Relaxed structures: Pm-3m LaZn(110) on Fd-3m YPt2(110)

2 cells of LaZn(110) on 1 of YPt2(110), with [1-10] along [1-10]; the film is strained by +2.1% and +2.1% in the plane and −1.9% along its normal. The learned potential PET-MAD placed the film on the substrate, for up to three pairs of terminations. DFT then relaxed up to 6 Å on each side of the interface, with the rest of the substrate held and the rest of the film rigid, and the same atoms of each slab alone.

The interface (10 La, 20 Pt, 10 Y and 10 Zn atoms), relaxed in r2SCAN+rVV10:
50
Lattice="5.3971 0 0 0 7.6326 0 0 0 38.4" pbc="T T F"
Y 2.7 3.676 7.1
Y 0.004 5.869 7.098
Pt 4.052 0.95 7.429
Pt 1.351 0.961 7.429
Pt 5.393 3.143 8.037
Pt 2.696 6.404 8.041
Pt 1.355 4.763 9.719
Pt 4.054 4.778 9.717
Y 0.008 0.009 9.811
Y 2.706 1.896 9.812
Pt 5.395 2.851 10.991
Pt 2.699 6.691 10.991
Pt 1.349 0.954 12.359
Pt 4.048 0.954 12.359
Y 2.699 3.816 12.359
Y 0 5.724 12.359
Pt 0 2.862 13.708
Pt 2.699 6.679 13.708
Pt 1.249 4.842 15.029
Y 2.67 1.922 15.059
Pt 3.949 4.697 15.065
Y 5.344 7.623 15.056
Pt 0.024 2.884 16.383
Pt 2.677 6.651 16.386
Pt 4.075 0.932 17.692
Pt 1.377 0.967 17.693
Y 5.393 5.862 17.845
Y 2.732 3.671 17.869
Pt 0.046 3.074 19.051
Pt 2.648 6.457 19.06
La 1.297 0.928 20.647
Zn 3.991 2.859 21.08
La 1.31 4.749 21.121
Zn 4.046 6.647 21.109
La 3.941 0.945 23.632
Zn 1.223 6.744 23.649
Zn 1.222 2.757 23.663
La 3.943 4.747 23.779
La 1.28 0.929 26.272
Zn 3.979 2.838 26.272
La 1.28 4.746 26.272
Zn 3.979 6.654 26.272
La 3.979 0.929 28.801
La 3.979 4.745 28.801
Zn 1.28 2.838 28.908
Zn 1.28 6.655 28.908
Zn 3.976 2.84 31.303
Zn 3.976 6.656 31.303
La 1.281 0.931 31.371
La 1.281 4.747 31.371

The strained slab of Pm-3m LaZn(110) alone (10 La and 10 Zn atoms), relaxed in r2SCAN+rVV10:
20
Lattice="5.3971 0 0 0 7.6326 0 0 0 24" pbc="T T F"
La 1.245 0.928 6.929
Zn 3.944 2.835 6.938
La 1.245 4.745 6.929
Zn 3.944 6.651 6.938
La 3.941 0.923 9.443
Zn 1.242 2.836 9.363
La 3.941 4.74 9.443
Zn 1.242 6.652 9.363
La 1.244 0.928 12.013
Zn 3.942 2.837 12.013
La 1.244 4.745 12.013
Zn 3.942 6.653 12.013
La 3.943 0.928 14.541
La 3.943 4.744 14.541
Zn 1.244 2.837 14.649
Zn 1.244 6.654 14.649
Zn 3.94 2.839 17.044
Zn 3.94 6.655 17.044
La 1.244 0.93 17.112
La 1.244 4.746 17.112

The interface (10 La, 20 Pt, 10 Y and 10 Zn atoms), relaxed in r2SCAN+rVV10:
50
Lattice="5.3971 0 0 0 7.6326 0 0 0 38.4" pbc="T T F"
Pt 2.7 7.082 6.86
Y 2.7 1.998 7.898
Y 0.003 7.428 7.85
Pt 1.338 4.702 8.271
Pt 4.061 4.707 8.272
Pt 5.395 2.526 8.97
Pt 2.697 6.668 9.422
Pt 1.348 0.966 10.704
Pt 4.051 0.961 10.707
Y 2.702 3.785 10.709
Y 0.003 5.72 10.732
Pt 0.001 2.923 11.921
Pt 2.697 6.707 12.061
Y 0 0 13.345
Y 2.699 1.908 13.345
Pt 1.349 4.77 13.345
Pt 4.048 4.77 13.345
Pt 0 2.888 14.729
Pt 2.698 6.683 14.691
Y 0.008 5.619 15.918
Pt 1.378 0.98 16.028
Pt 4.06 0.953 16.031
Y 2.709 3.812 16.023
Pt 2.699 6.613 17.346
Pt 0.012 2.753 17.627
Y 0.014 7.497 18.392
Y 2.708 1.976 18.649
Pt 4.054 4.755 18.849
Pt 1.348 4.763 18.874
Pt 2.729 6.941 20.023
La 5.388 2.783 20.989
Zn 2.705 4.497 21.127
La 0.019 6.449 21.458
Zn 2.624 1.152 21.631
Zn 0.166 1.034 23.815
La 2.779 6.628 23.877
La 2.801 2.961 23.975
Zn 0.111 4.643 23.951
Zn 2.73 0.909 26.538
La 0.031 2.817 26.538
Zn 2.73 4.726 26.538
La 0.031 6.634 26.538
La 2.73 2.817 29.067
La 2.73 6.633 29.067
Zn 0.031 0.91 29.175
Zn 0.031 4.726 29.175
Zn 2.727 0.911 31.569
La 0.031 2.819 31.638
Zn 2.727 4.728 31.569
La 0.031 6.635 31.638

The interface (10 La, 20 Pt, 10 Y and 10 Zn atoms), relaxed in r2SCAN+rVV10:
50
Lattice="5.3971 0 0 0 7.6326 0 0 0 38.4" pbc="T T F"
Pt 5.391 2.519 7.038
Pt 2.693 7.035 7.045
Y 2.693 2.052 7.962
Y 5.394 7.498 7.967
Pt 1.345 4.776 8.307
Pt 4.043 4.769 8.307
Pt 0.001 2.881 9.619
Pt 2.699 6.658 9.624
Pt 1.353 0.957 10.919
Pt 4.052 0.952 10.921
Y 2.7 3.793 10.903
Y 0 5.747 10.904
Pt 0 2.862 12.254
Pt 2.699 6.679 12.254
Y 0 0 13.603
Y 2.699 1.908 13.603
Pt 1.349 4.77 13.603
Pt 4.048 4.77 13.603
Pt 0.001 2.861 14.942
Pt 2.7 6.639 14.988
Y 2.7 3.912 16.165
Y 0.002 5.718 16.217
Pt 1.348 0.942 16.254
Pt 4.057 0.94 16.254
Pt 0.004 2.845 17.676
Pt 2.704 6.802 17.849
Y 2.705 2.037 18.623
Y 0.007 7.585 18.837
Pt 1.354 4.772 19.018
Pt 4.057 4.775 19.02
Zn 0.012 2.547 20.401
Zn 0.012 5.444 21.141
La 2.711 7.13 21.128
La 2.713 3.675 21.527
La 0.022 0.357 23.261
La 0.025 4.07 23.926
Zn 2.721 5.876 23.924
Zn 2.721 1.795 23.961
La 2.736 0.022 26.428
Zn 0.037 1.93 26.428
La 2.736 3.838 26.428
Zn 0.037 5.746 26.428
La 0.038 0.022 28.957
La 0.038 3.838 28.957
Zn 2.736 1.931 29.065
Zn 2.736 5.747 29.065
La 2.736 0.024 31.528
Zn 0.035 1.932 31.459
La 2.736 3.84 31.528
Zn 0.035 5.749 31.459
